Relaxed structures from a DFT study of the L12 Al3Sc(111) / 3.5 Cl atoms per nm² / L12 Al3Sc(111) junction

They can include metastable forms and reference structures, such as a clean host or a free molecule. Learned potentials proposed many of the starting structures, and made any amorphous part.

The stack (Al93Cl3Sc31), relaxed in r2SCAN under constraints:
127
Lattice="10.0101 0 0 -5.005 8.669 0 0 0 37" pbc="T T F"
Al 1.668 0 6.5
Sc 6.673 0 6.5
Al -0.834 1.445 6.5
Al 4.171 1.445 6.5
Sc 1.668 2.89 6.5
Al 6.673 2.89 6.5
Al -0.834 4.335 6.5
Al 4.171 4.335 6.5
Sc -3.337 5.779 6.5
Al 1.668 5.779 6.5
Al -0.834 7.224 6.5
Al 4.171 7.224 6.5
Sc 3.337 0 8.859
Al 8.342 0 8.859
Al 0.834 1.445 8.859
Al 5.839 1.445 8.859
Sc -1.668 2.89 8.859
Al 3.337 2.89 8.859
Al 0.834 4.335 8.859
Al 5.839 4.335 8.859
Al -1.668 5.779 8.859
Sc 3.337 5.779 8.859
Al -4.171 7.224 8.859
Al 0.834 7.224 8.859
Sc 0.003 0.001 11.249
Al 5.007 0.001 11.223
Al 2.507 1.445 11.227
Al 7.512 1.452 11.23
Al 0 2.891 11.224
Sc 5.004 2.893 11.246
Al 2.511 4.348 11.233
Al 7.501 4.338 11.224
Sc -0.002 5.778 11.229
Al 4.994 5.782 11.241
Al -2.507 7.223 11.228
Al 2.509 7.22 11.23
Sc 6.674 0.017 13.587
Al 9.181 1.426 13.622
Al 4.174 1.468 13.605
Sc 1.678 2.882 13.585
Al 6.656 2.903 13.612
Al -0.828 4.334 13.585
Al 4.172 4.343 13.643
Al 1.686 5.78 13.58
Sc 6.673 5.775 13.616
Al -0.83 7.212 13.588
Al 4.164 7.212 13.618
Al -3.357 8.654 13.626
Sc -1.666 2.916 15.934
Al 0.837 4.311 15.899
Al 0.81 7.237 15.872
Sc -1.645 8.659 15.923
Al 8.395 0.012 15.994
Al 0.836 1.405 15.994
Al 5.831 1.496 15.978
Al 3.337 2.917 16.016
Al -1.677 5.769 15.951
Al 5.806 4.397 16.088
Sc 3.267 5.801 16.091
Al 5.794 7.25 16.072
Al 7.58 1.429 18.237
Sc 0.147 5.714 18.227
Al 0.047 8.643 18.248
Al 2.502 1.267 18.326
Al 0.084 2.815 18.29
Al -2.413 7.166 18.291
Al -2.458 4.282 18.43
Sc 4.929 2.949 18.479
Cl 2.517 6.223 18.58
Cl 4.724 7.787 19.858
Cl 4.011 4.51 20.375
Sc 1.999 8.159 20.377
Al -0.599 1.386 20.463
Al 6.943 2.624 20.621
Sc 2.016 2.85 20.602
Al -0.65 4.191 20.602
Al -0.792 6.97 20.588
Al -3.043 8.509 20.595
Al 4.47 1.134 20.677
Al 1.049 1.115 22.893
Al 6.103 1.091 22.924
Sc 3.576 5.381 22.871
Al -1.47 5.473 22.923
Al -3.911 6.832 22.941
Al 1.094 6.871 22.887
Al 3.55 2.525 23.044
Sc -1.413 2.55 22.952
Al 1.064 4.027 22.977
Al 6.139 4.045 22.974
Al 3.534 8.295 22.97
Sc -1.436 8.356 22.989
Al 2.725 1.124 25.327
Al 7.736 1.089 25.312
Al 0.246 2.567 25.316
Sc 5.242 2.552 25.326
Al -2.279 4.013 25.31
Al 2.739 4.009 25.343
Al 5.23 5.448 25.338
Sc 0.239 5.451 25.323
Al -2.289 6.875 25.304
Al 2.738 6.89 25.309
Sc -4.775 8.341 25.317
Al 0.265 8.324 25.314
Al -0.601 1.109 27.699
Al 4.405 1.109 27.699
Sc 1.902 2.553 27.699
Al 6.907 2.553 27.699
Al -0.601 3.998 27.699
Al 4.405 3.998 27.699
Sc -3.103 5.443 27.699
Al 1.902 5.443 27.699
Al -0.601 6.888 27.699
Al 4.405 6.888 27.699
Al -3.103 8.333 27.699
Sc 1.902 8.333 27.699
Al 1.068 1.109 30.058
Al 6.073 1.109 30.058
Sc -1.435 2.553 30.058
Al 3.57 2.553 30.058
Al 1.068 3.998 30.058
Al 6.073 3.998 30.058
Al -1.435 5.443 30.058
Sc 3.57 5.443 30.058
Al -3.937 6.888 30.058
Al 1.068 6.888 30.058
Sc -1.435 8.333 30.058
Al 3.57 8.333 30.058

The stack (Al87Cl3Sc29), relaxed in r2SCAN under constraints:
119
Lattice="10.0101 0 0 -5.005 8.669 0 0 0 37" pbc="T T F"
Al 1.668 0 6.5
Sc 6.673 0 6.5
Al -0.834 1.445 6.5
Al 4.171 1.445 6.5
Sc 1.668 2.89 6.5
Al 6.673 2.89 6.5
Al -0.834 4.335 6.5
Al 4.171 4.335 6.5
Sc -3.337 5.779 6.5
Al 1.668 5.779 6.5
Al -0.834 7.224 6.5
Al 4.171 7.224 6.5
Sc 3.337 0 8.859
Al 8.342 0 8.859
Al 0.834 1.445 8.859
Al 5.839 1.445 8.859
Sc -1.668 2.89 8.859
Al 3.337 2.89 8.859
Al 0.834 4.335 8.859
Al 5.839 4.335 8.859
Al -1.668 5.779 8.859
Sc 3.337 5.779 8.859
Al -4.171 7.224 8.859
Al 0.834 7.224 8.859
Al 2.5 1.437 11.205
Al 0.018 2.88 11.207
Sc 4.987 2.892 11.21
Al 2.493 4.342 11.214
Al 7.499 4.341 11.248
Al 5.035 5.807 11.209
Al -2.494 7.248 11.248
Al 0.012 8.649 11.207
Sc 0.011 0.019 11.304
Al 7.512 1.457 11.253
Sc -0.001 5.779 11.259
Al 2.525 7.21 11.266
Al 4.211 1.364 13.421
Al 4.216 4.445 13.438
Al -0.838 4.236 13.51
Sc 6.687 0.005 13.621
Sc 1.699 2.872 13.616
Al 6.631 2.868 13.608
Al 1.678 5.79 13.599
Al -0.814 7.271 13.633
Al 1.695 0.002 13.685
Sc -3.329 5.806 13.654
Al 4.181 7.25 13.691
Al -0.867 1.526 13.76
Cl 3.392 2.936 15.559
Cl -1.818 4.864 15.746
Sc 3.36 0.192 16.025
Sc 3.31 5.626 16.047
Al 0.884 7.421 16.036
Al 0.654 1.348 16.064
Al 6.139 1.519 16.057
Al 5.973 4.217 16.06
Al 5.799 7.257 16.067
Al 3.368 8.657 16.061
Cl 0.987 4.357 16.58
Al 5.008 0.032 18.413
Al 7.587 1.459 18.412
Al 5.077 5.745 18.405
Al -2.462 7.241 18.435
Al 2.543 7.224 18.44
Al 2.498 1.493 18.496
Sc 5.071 2.877 18.489
Sc 0.048 5.82 18.483
Sc -4.965 8.647 18.481
Al -0.047 2.836 18.603
Al -2.422 4.265 18.599
Al 2.645 4.373 18.69
Al 1.72 0.008 20.833
Al -0.803 7.241 20.846
Al 4.195 7.216 20.843
Sc 1.685 8.666 20.823
Al -0.804 1.426 20.875
Al 4.217 1.459 20.861
Sc 1.706 2.896 20.888
Al 6.724 2.894 20.879
Al 4.247 4.325 20.909
Al -0.785 4.369 20.893
Sc -3.297 5.799 20.853
Al 1.701 5.797 20.88
Sc 3.377 0.01 23.213
Al 8.38 0.003 23.229
Al 0.874 1.444 23.237
Al 5.883 1.451 23.233
Sc -1.62 2.891 23.23
Al 3.389 2.897 23.241
Al 0.877 4.349 23.244
Al 5.891 4.338 23.237
Al -1.62 5.79 23.234
Sc 3.382 5.792 23.228
Al -4.129 7.23 23.231
Al 0.872 7.234 23.235
Sc 0.046 0.007 25.605
Al 5.051 0.007 25.605
Al 2.548 1.452 25.605
Al 7.553 1.452 25.605
Al 0.046 2.896 25.605
Sc 5.051 2.896 25.605
Al -2.457 4.341 25.605
Al 2.548 4.341 25.605
Sc 0.046 5.786 25.605
Al 5.051 5.786 25.605
Al -2.457 7.231 25.605
Al 2.548 7.231 25.605
Al 1.714 0.007 27.964
Sc 6.719 0.007 27.964
Al -0.789 1.452 27.964
Al 4.216 1.452 27.964
Sc 1.714 2.896 27.964
Al 6.719 2.896 27.964
Al -0.789 4.341 27.964
Al 4.216 4.341 27.964
Sc -3.291 5.786 27.964
Al 1.714 5.786 27.964
Al -0.789 7.231 27.964
Al 4.216 7.231 27.964

The stack (Al96Cl3Sc32), relaxed in r2SCAN under constraints:
131
Lattice="10.0101 0 0 -5.005 8.669 0 0 0 37" pbc="T T F"
Al 1.668 0 6.5
Sc 6.673 0 6.5
Al -0.834 1.445 6.5
Al 4.171 1.445 6.5
Sc 1.668 2.89 6.5
Al 6.673 2.89 6.5
Al -0.834 4.335 6.5
Al 4.171 4.335 6.5
Sc -3.337 5.779 6.5
Al 1.668 5.779 6.5
Al -0.834 7.224 6.5
Al 4.171 7.224 6.5
Sc 3.337 0 8.859
Al 8.342 0 8.859
Al 0.834 1.445 8.859
Al 5.839 1.445 8.859
Sc -1.668 2.89 8.859
Al 3.337 2.89 8.859
Al 0.834 4.335 8.859
Al 5.839 4.335 8.859
Al -1.668 5.779 8.859
Sc 3.337 5.779 8.859
Al -4.171 7.224 8.859
Al 0.834 7.224 8.859
Sc 10.005 0.002 11.243
Al 2.511 1.434 11.219
Al 7.507 1.455 11.238
Al -0.018 2.888 11.212
Sc 5.01 2.896 11.237
Al 7.501 4.335 11.238
Al 2.512 4.351 11.208
Sc 0 5.778 11.245
Al 5.011 5.788 11.231
Al -2.499 7.221 11.247
Al 2.503 7.237 11.225
Al 0.008 8.666 11.244
Sc 1.656 2.928 13.514
Sc 6.719 0 13.641
Al 4.177 1.376 13.575
Al -0.833 1.464 13.615
Al 6.655 2.878 13.649
Al -0.908 4.311 13.561
Al 4.166 4.345 13.591
Al 1.694 5.82 13.582
Sc 6.644 5.755 13.649
Al 4.195 7.245 13.615
Al -3.297 8.659 13.626
Al -0.839 7.23 13.708
Al 3.379 2.731 15.736
Al 0.739 4.418 15.706
Al 0.923 1.395 15.807
Al 5.757 1.394 16.021
Al 5.792 4.324 16.029
Sc 3.352 5.822 15.981
Al 0.817 7.221 16.043
Al -4.115 7.285 16.049
Al 8.368 0.035 16.05
Sc -1.651 2.892 16.12
Al -1.683 5.787 16.067
Al -1.687 8.644 16.12
Cl 2.336 4.182 17.685
Sc 0.053 0.261 18.434
Al 7.234 1.296 18.375
Sc 4.796 2.905 18.375
Al 7.279 4.493 18.382
Sc 0.08 5.486 18.395
Al 5.068 5.916 18.377
Al -2.516 7.144 18.381
Al 2.452 7.335 18.378
Al 0.011 8.525 18.356
Cl -0.219 2.825 18.574
Cl 2.424 1.682 19.2
Al 8.308 0.033 20.733
Al 5.765 1.458 20.736
Sc 8.286 2.899 20.675
Al 5.751 4.374 20.707
Al -1.683 5.745 20.727
Al 0.842 7.205 20.711
Al 5.812 7.267 20.73
Sc 3.314 5.825 20.774
Sc -1.675 8.62 20.755
Al 3.334 2.982 20.985
Al 0.832 4.453 21.022
Al 1.624 0.035 23.103
Sc 6.623 0.038 23.109
Al 4.097 1.443 23.132
Al 9.15 1.478 23.087
Al 6.62 2.914 23.104
Al -0.89 4.316 23.141
Sc 6.643 5.804 23.096
Al -0.859 7.223 23.141
Al 4.133 7.263 23.144
Sc 1.639 2.937 23.236
Al 4.137 4.414 23.2
Al 1.656 5.836 23.192
Al 4.976 0.028 25.523
Sc 9.973 0.044 25.487
Al 2.472 1.466 25.529
Al 7.473 1.492 25.492
Al -0.054 2.926 25.527
Sc 4.963 2.919 25.497
Al 2.473 4.387 25.544
Al 7.461 4.373 25.517
Sc -0.04 5.81 25.51
Al 4.976 5.825 25.519
Al -2.537 7.267 25.497
Al 2.471 7.273 25.524
Sc 3.299 0.04 27.888
Al 8.304 0.04 27.888
Al 0.796 1.485 27.888
Al 5.801 1.485 27.888
Al 3.299 2.93 27.888
Sc 8.304 2.93 27.888
Al 0.796 4.375 27.888
Al 5.801 4.375 27.888
Al -1.706 5.819 27.888
Sc 3.299 5.819 27.888
Al 0.796 7.264 27.888
Al 5.801 7.264 27.888
Al 1.63 0.04 30.247
Sc 6.635 0.04 30.247
Al 4.133 1.485 30.247
Al 9.138 1.485 30.247
Sc 1.63 2.93 30.247
Al 6.635 2.93 30.247
Al -0.872 4.375 30.247
Al 4.133 4.375 30.247
Al 1.63 5.819 30.247
Sc 6.635 5.819 30.247
Al -0.872 7.264 30.247
Al 4.133 7.264 30.247

The stack (Al96Cl3Sc32), relaxed in r2SCAN under constraints:
131
Lattice="10.0101 0 0 -5.005 8.669 0 0 0 37" pbc="T T F"
Al 1.668 0 6.5
Sc 6.673 0 6.5
Al -0.834 1.445 6.5
Al 4.171 1.445 6.5
Sc 1.668 2.89 6.5
Al 6.673 2.89 6.5
Al -0.834 4.335 6.5
Al 4.171 4.335 6.5
Sc -3.337 5.779 6.5
Al 1.668 5.779 6.5
Al -0.834 7.224 6.5
Al 4.171 7.224 6.5
Sc 3.337 0 8.859
Al 8.342 0 8.859
Al 0.834 1.445 8.859
Al 5.839 1.445 8.859
Sc -1.668 2.89 8.859
Al 3.337 2.89 8.859
Al 0.834 4.335 8.859
Al 5.839 4.335 8.859
Al -1.668 5.779 8.859
Sc 3.337 5.779 8.859
Al -4.171 7.224 8.859
Al 0.834 7.224 8.859
Sc 10.005 0.003 11.243
Al 2.51 1.434 11.22
Al 7.507 1.455 11.238
Al -0.018 2.888 11.212
Sc 5.01 2.896 11.237
Al 7.501 4.335 11.238
Al 2.512 4.351 11.208
Sc 0 5.779 11.245
Al 5.011 5.788 11.231
Al -2.499 7.221 11.247
Al 2.503 7.237 11.225
Al 0.008 8.666 11.244
Sc 1.656 2.929 13.514
Sc 6.719 0.001 13.641
Al 4.177 1.377 13.575
Al -0.833 1.464 13.616
Al 6.654 2.879 13.649
Al -0.909 4.311 13.561
Al 4.165 4.346 13.59
Al 1.693 5.82 13.582
Sc 6.644 5.756 13.649
Al 4.195 7.246 13.615
Al -3.298 8.66 13.627
Al -0.84 7.231 13.707
Al 3.38 2.731 15.734
Al 0.739 4.417 15.708
Al 0.922 1.397 15.808
Al 5.756 1.395 16.02
Al 5.789 4.325 16.029
Sc 3.35 5.823 15.981
Al 0.815 7.223 16.042
Al -4.117 7.287 16.049
Al 8.367 0.037 16.05
Sc -1.653 2.894 16.12
Al -1.684 5.788 16.067
Al -1.689 8.644 16.119
Cl 2.324 4.19 17.685
Sc 0.05 0.263 18.435
Al 7.23 1.299 18.376
Sc 4.791 2.908 18.374
Al 7.274 4.495 18.382
Sc 0.075 5.49 18.397
Al 5.064 5.918 18.378
Al -2.52 7.146 18.381
Al 2.449 7.339 18.378
Al 0.007 8.528 18.355
Cl -0.227 2.827 18.575
Cl 2.419 1.686 19.198
Al 8.303 0.036 20.733
Al 5.76 1.462 20.737
Sc 8.281 2.902 20.677
Al 5.747 4.377 20.707
Al -1.688 5.748 20.728
Al 0.837 7.209 20.711
Al 5.807 7.27 20.73
Sc 3.31 5.829 20.775
Sc -1.68 8.624 20.754
Al 3.328 2.986 20.984
Al 0.827 4.457 21.023
Al 1.619 0.039 23.103
Sc 6.618 0.041 23.109
Al 4.093 1.446 23.132
Al 9.146 1.481 23.087
Al 6.615 2.917 23.104
Al -0.895 4.32 23.142
Sc 6.639 5.807 23.096
Al -0.863 7.227 23.141
Al 4.129 7.266 23.145
Sc 1.634 2.94 23.237
Al 4.133 4.417 23.2
Al 1.652 5.839 23.192
Al 4.972 0.031 25.523
Sc 9.969 0.047 25.487
Al 2.468 1.468 25.529
Al 7.469 1.495 25.492
Al -0.059 2.929 25.528
Sc 4.958 2.921 25.498
Al 2.468 4.39 25.545
Al 7.456 4.376 25.517
Sc -0.044 5.813 25.51
Al 4.972 5.828 25.519
Al -2.541 7.27 25.498
Al 2.467 7.276 25.524
Sc 3.295 0.043 27.888
Al 8.3 0.043 27.888
Al 0.792 1.487 27.888
Al 5.797 1.487 27.888
Al 3.295 2.932 27.888
Sc 8.3 2.932 27.888
Al 0.792 4.377 27.888
Al 5.797 4.377 27.888
Al -1.71 5.822 27.888
Sc 3.295 5.822 27.888
Al 0.792 7.267 27.888
Al 5.797 7.267 27.888
Al 1.626 0.043 30.248
Sc 6.631 0.043 30.248
Al 4.129 1.487 30.248
Al 9.134 1.487 30.248
Sc 1.626 2.932 30.248
Al 6.631 2.932 30.248
Al -0.876 4.377 30.248
Al 4.129 4.377 30.248
Al 1.626 5.822 30.248
Sc 6.631 5.822 30.248
Al -0.876 7.267 30.248
Al 4.129 7.267 30.248

The stack (Al96Cl3Sc32), relaxed in r2SCAN under constraints:
131
Lattice="10.0101 0 0 -5.005 8.669 0 0 0 37" pbc="T T F"
Al 1.668 0 6.5
Sc 6.673 0 6.5
Al -0.834 1.445 6.5
Al 4.171 1.445 6.5
Sc 1.668 2.89 6.5
Al 6.673 2.89 6.5
Al -0.834 4.335 6.5
Al 4.171 4.335 6.5
Sc -3.337 5.779 6.5
Al 1.668 5.779 6.5
Al -0.834 7.224 6.5
Al 4.171 7.224 6.5
Sc 3.337 0 8.859
Al 8.342 0 8.859
Al 0.834 1.445 8.859
Al 5.839 1.445 8.859
Sc -1.668 2.89 8.859
Al 3.337 2.89 8.859
Al 0.834 4.335 8.859
Al 5.839 4.335 8.859
Al -1.668 5.779 8.859
Sc 3.337 5.779 8.859
Al -4.171 7.224 8.859
Al 0.834 7.224 8.859
Al 5 0.003 11.237
Al 2.502 1.448 11.246
Al 7.511 1.442 11.219
Al 0.014 2.894 11.224
Sc 4.996 2.884 11.233
Al -2.499 4.33 11.221
Al 2.504 4.337 11.242
Sc 0.002 5.786 11.247
Al 5.004 5.773 11.22
Al -2.496 7.231 11.229
Al 2.51 7.215 11.232
Sc -4.993 8.666 11.243
Al 1.665 0.001 13.647
Al -0.826 1.431 13.568
Al 4.162 1.453 13.641
Al 6.663 2.889 13.558
Al 4.159 4.331 13.589
Al -0.823 4.352 13.573
Sc -3.324 5.786 13.579
Al 1.656 5.779 13.62
Al -0.825 7.233 13.627
Al 4.172 7.203 13.582
Sc 1.667 8.665 13.591
Sc 1.654 2.891 13.667
Sc -1.62 2.884 15.846
Al 3.374 8.658 15.838
Al 5.841 4.251 15.871
Al -1.663 5.787 15.943
Al 5.814 1.479 15.961
Sc 3.32 5.779 16.003
Al 5.856 7.167 16.016
Sc -1.669 8.653 16.036
Al 0.825 1.422 16.087
Al 3.373 2.886 16.126
Al 0.832 4.367 16.053
Al 0.848 7.251 16.085
Al -2.454 4.313 18.121
Al 2.414 1.383 18.448
Al -0.086 2.789 18.389
Sc -0.147 5.731 18.449
Al -2.731 7.035 18.407
Sc 4.748 8.484 18.425
Al 2.259 4.013 18.471
Cl 3.566 6.14 18.497
Al -0.112 8.574 18.501
Cl 5.559 3.573 18.778
Cl 7.339 0.812 18.853
Al 0.631 1.333 20.79
Sc 8.137 2.71 20.824
Al 0.615 4.244 20.836
Al -1.883 5.615 20.806
Sc -1.888 8.523 20.847
Al 3.101 2.776 20.853
Al 0.639 7.123 20.852
Al 5.655 7.095 20.864
Al 5.526 4.115 21.05
Sc 3.09 5.668 20.95
Al 5.479 1.32 21.09
Al 3.194 8.484 21.084
Sc 1.411 2.75 23.237
Al -1.074 4.187 23.233
Sc 6.45 5.632 23.234
Al -1.066 7.065 23.233
Al -3.584 8.521 23.223
Al 3.894 1.278 23.293
Al 8.945 1.318 23.265
Al 6.466 2.735 23.284
Al 3.91 4.185 23.309
Al 1.41 5.627 23.277
Al 3.945 7.045 23.332
Sc 1.443 8.507 23.292
Al 2.259 1.297 25.641
Al 7.276 1.302 25.647
Al -0.243 2.747 25.636
Sc 4.764 2.734 25.634
Al 2.264 4.19 25.641
Al 7.273 4.181 25.63
Sc -0.243 5.63 25.619
Al 4.773 5.626 25.648
Al -2.739 7.08 25.628
Al -0.251 8.516 25.641
Sc 4.773 8.527 25.628
Al 2.269 7.067 25.651
Al 0.592 1.295 28.011
Al 5.597 1.295 28.011
Al 3.095 2.74 28.011
Sc 8.1 2.74 28.011
Al 0.592 4.185 28.011
Al 5.597 4.185 28.011
Al -1.91 5.63 28.011
Sc 3.095 5.63 28.011
Al 0.592 7.075 28.011
Al 5.597 7.075 28.011
Sc -1.91 8.52 28.011
Al 3.095 8.52 28.011
Al 3.929 1.295 30.37
Al 8.934 1.295 30.37
Sc 1.426 2.74 30.37
Al 6.431 2.74 30.37
Al -1.076 4.185 30.37
Al 3.929 4.185 30.37
Al 1.426 5.63 30.37
Sc 6.431 5.63 30.37
Al -1.076 7.075 30.37
Al 3.929 7.075 30.37
Al -3.579 8.52 30.37
Sc 1.426 8.52 30.37

One of the parted halves (Al51Cl3Sc17), relaxed in r2SCAN with the first 24 atoms held:
71
Lattice="10.0101 0 0 -5.005 8.669 0 0 0 37" pbc="T T F"
Al 1.713 0.167 27.964
Sc 6.718 0.167 27.964
Al -0.79 1.611 27.964
Al 4.215 1.611 27.964
Sc 1.713 3.056 27.964
Al 6.718 3.056 27.964
Al -0.79 4.501 27.964
Al 4.215 4.501 27.964
Sc -3.292 5.946 27.964
Al 1.713 5.946 27.964
Al -0.79 7.391 27.964
Al 4.215 7.391 27.964
Sc 3.381 0.167 30.324
Al 8.386 0.167 30.324
Al 0.879 1.611 30.324
Al 5.884 1.611 30.324
Sc -1.624 3.056 30.324
Al 3.381 3.056 30.324
Al 0.879 4.501 30.324
Al 5.884 4.501 30.324
Al -1.624 5.946 30.324
Sc 3.381 5.946 30.324
Al -4.126 7.391 30.324
Al 0.879 7.391 30.324
Cl -1.268 4.717 16.68
Cl 1.65 6.74 16.68
Cl 2.148 3.26 17.938
Al 7.245 4.434 18.391
Al 7.086 1.634 18.458
Sc 4.592 3.177 18.508
Sc 0.056 5.936 18.465
Al 5.109 6.153 18.525
Al 2.821 7.553 18.506
Al 4.77 0.28 18.613
Al -2.472 7.498 18.664
Sc 1.761 3.098 20.513
Al -0.773 1.573 20.694
Al -0.796 4.411 20.744
Al 1.68 0.187 20.825
Al 6.68 3.029 20.845
Al 1.762 5.957 20.812
Sc 6.715 0.129 20.882
Al 4.187 1.617 20.922
Al 4.227 4.576 20.905
Sc -3.232 5.926 20.915
Al -0.78 7.378 20.902
Al 4.273 7.41 20.9
Al 8.407 0.18 23.202
Al 0.882 1.634 23.167
Al 5.869 1.624 23.21
Sc -1.633 3.057 23.203
Al 3.349 3.062 23.211
Al 0.888 4.477 23.16
Al 5.872 4.494 23.23
Al -1.607 5.935 23.22
Al -4.125 7.42 23.216
Al 0.886 7.376 23.221
Sc 3.384 0.161 23.275
Sc 3.38 5.955 23.261
Sc 0.044 0.171 25.576
Al 5.049 0.169 25.608
Al 2.537 1.624 25.591
Al 7.556 1.613 25.589
Al 0.052 3.056 25.577
Sc 5.048 3.056 25.581
Al -2.449 4.491 25.6
Al 2.536 4.488 25.589
Sc 0.044 5.946 25.57
Al 5.051 5.946 25.605
Al -2.461 7.388 25.605
Al 2.547 7.392 25.601

One of the parted halves (Al51Cl2Sc17), relaxed in r2SCAN with the first 24 atoms held:
70
Lattice="10.0101 0 0 -5.005 8.669 0 0 0 37" pbc="T T F"
Al 1.668 0 6.5
Sc 6.673 0 6.5
Al -0.834 1.445 6.5
Al 4.171 1.445 6.5
Sc 1.668 2.89 6.5
Al 6.673 2.89 6.5
Al -0.834 4.335 6.5
Al 4.171 4.335 6.5
Sc -3.337 5.779 6.5
Al 1.668 5.779 6.5
Al -0.834 7.224 6.5
Al 4.171 7.224 6.5
Sc 3.337 0 8.859
Al 8.342 0 8.859
Al 0.834 1.445 8.859
Al 5.839 1.445 8.859
Sc -1.668 2.89 8.859
Al 3.337 2.89 8.859
Al 0.834 4.335 8.859
Al 5.839 4.335 8.859
Al -1.668 5.779 8.859
Sc 3.337 5.779 8.859
Al -4.171 7.224 8.859
Al 0.834 7.224 8.859
Al 2.513 1.43 11.226
Al 7.505 1.444 11.235
Al -0.008 2.89 11.217
Sc 5.007 2.889 11.249
Al 2.511 4.347 11.217
Al 7.502 4.34 11.224
Sc 0 5.784 11.24
Al 5.008 5.784 11.23
Al -2.497 7.225 11.237
Al 2.506 7.23 11.234
Al 0.006 8.666 11.231
Sc -5.004 8.667 11.252
Sc 1.671 2.886 13.53
Sc 6.673 0.009 13.634
Al -0.824 1.44 13.612
Al 4.172 1.438 13.612
Al 6.657 2.89 13.609
Al -0.831 4.339 13.576
Al 4.172 4.344 13.599
Sc -3.334 5.778 13.618
Al 1.673 5.789 13.593
Al -0.829 7.218 13.615
Al 4.181 7.23 13.616
Al -3.327 8.667 13.63
Al 0.849 4.295 15.848
Sc -1.678 2.922 15.908
Al 3.301 2.87 15.885
Al 0.854 1.433 16.029
Al -1.628 5.739 16.003
Sc 3.343 5.802 15.976
Al 0.893 7.193 16.03
Sc -1.61 8.64 16.002
Al 8.421 0.073 16.08
Al 5.803 1.464 16.074
Al 5.795 4.372 16.06
Al -4.12 7.285 16.117
Al 7.432 1.496 18.224
Sc 0.316 5.415 18.343
Al 5.1 5.955 18.329
Al -2.318 6.949 18.337
Al 2.614 7.426 18.349
Sc 4.481 2.961 18.431
Al 7.318 4.286 18.387
Al 0.099 8.46 18.516
Cl 2.005 3.831 19.387
Cl 4.421 1.227 20.255

One of the parted halves (Al45ClSc15), relaxed in r2SCAN with the first 24 atoms held:
61
Lattice="10.0101 0 0 -5.005 8.669 0 0 0 37" pbc="T T F"
Al 1.713 0.167 27.964
Sc 6.718 0.167 27.964
Al -0.79 1.611 27.964
Al 4.215 1.611 27.964
Sc 1.713 3.056 27.964
Al 6.718 3.056 27.964
Al -0.79 4.501 27.964
Al 4.215 4.501 27.964
Sc -3.292 5.946 27.964
Al 1.713 5.946 27.964
Al -0.79 7.391 27.964
Al 4.215 7.391 27.964
Sc 3.381 0.167 30.324
Al 8.386 0.167 30.324
Al 0.879 1.611 30.324
Al 5.884 1.611 30.324
Sc -1.624 3.056 30.324
Al 3.381 3.056 30.324
Al 0.879 4.501 30.324
Al 5.884 4.501 30.324
Al -1.624 5.946 30.324
Sc 3.381 5.946 30.324
Al -4.126 7.391 30.324
Al 0.879 7.391 30.324
Cl 5.147 0.686 18.821
Al 4.154 1.719 20.741
Al -0.783 4.507 20.747
Al 4.235 7.416 20.746
Al 1.681 0.186 20.765
Sc 6.686 0.183 20.761
Al -0.774 1.6 20.765
Al 6.737 3.136 20.849
Al 4.228 4.468 20.761
Al 1.694 5.934 20.77
Sc 1.697 3.07 20.932
Sc -3.301 5.958 20.928
Al -0.807 7.237 20.893
Al 5.879 1.643 23.137
Sc 3.391 0.178 23.207
Al 8.391 0.172 23.163
Al 0.864 1.592 23.201
Al 3.375 3.072 23.237
Al 0.855 4.546 23.203
Al 5.883 4.491 23.216
Al -1.616 5.945 23.243
Al -4.145 7.427 23.197
Al 0.89 7.385 23.184
Sc -1.613 3.062 23.289
Sc 3.389 5.941 23.252
Sc 0.041 0.169 25.578
Al 5.057 0.166 25.58
Al 2.548 1.609 25.595
Al 7.547 1.6 25.594
Sc 5.055 3.049 25.571
Al 0.053 3.055 25.606
Al -2.461 4.505 25.609
Al 2.545 4.497 25.597
Sc 0.048 5.949 25.589
Al 5.052 5.951 25.599
Al -2.456 7.394 25.589
Al 2.544 7.395 25.589

One of the parted halves (Al45ClSc15), relaxed in r2SCAN with the first 24 atoms held:
61
Lattice="10.0101 0 0 -5.005 8.669 0 0 0 37" pbc="T T F"
Al 1.668 0 6.5
Sc 6.673 0 6.5
Al -0.834 1.445 6.5
Al 4.171 1.445 6.5
Sc 1.668 2.89 6.5
Al 6.673 2.89 6.5
Al -0.834 4.335 6.5
Al 4.171 4.335 6.5
Sc -3.337 5.779 6.5
Al 1.668 5.779 6.5
Al -0.834 7.224 6.5
Al 4.171 7.224 6.5
Sc 3.337 0 8.859
Al 8.342 0 8.859
Al 0.834 1.445 8.859
Al 5.839 1.445 8.859
Sc -1.668 2.89 8.859
Al 3.337 2.89 8.859
Al 0.834 4.335 8.859
Al 5.839 4.335 8.859
Al -1.668 5.779 8.859
Sc 3.337 5.779 8.859
Al -4.171 7.224 8.859
Al 0.834 7.224 8.859
Al 4.996 0.002 11.217
Al 2.5 1.448 11.229
Al 7.511 1.457 11.23
Al -0.008 2.891 11.243
Sc 5.008 2.888 11.246
Al -2.501 4.331 11.234
Al 2.5 4.332 11.235
Sc -0.004 5.777 11.234
Al 5.002 5.775 11.225
Al -2.502 7.229 11.228
Al 2.504 7.221 11.215
Sc 10.004 0.008 11.253
Sc 1.655 8.666 13.535
Al 4.183 1.466 13.622
Sc 1.656 2.879 13.617
Al -0.848 4.341 13.637
Al 4.188 4.3 13.627
Al 1.658 5.781 13.582
Sc 6.664 5.786 13.573
Al -0.812 7.18 13.621
Al 4.17 7.236 13.608
Al -3.332 8.655 13.588
Al 9.179 1.415 13.687
Al 6.666 2.886 13.66
Al 0.85 4.491 15.929
Sc 3.344 5.77 15.896
Sc -1.654 8.658 15.892
Al 3.314 8.593 15.977
Al 0.895 1.341 16.089
Al 5.824 1.459 16.059
Sc -1.638 2.877 16.06
Al 3.371 2.873 16.06
Al 5.819 4.311 16.079
Al -1.648 5.794 16.055
Al 0.827 7.221 16.079
Al -4.185 7.261 16.064
Cl -0.098 2.38 18.005
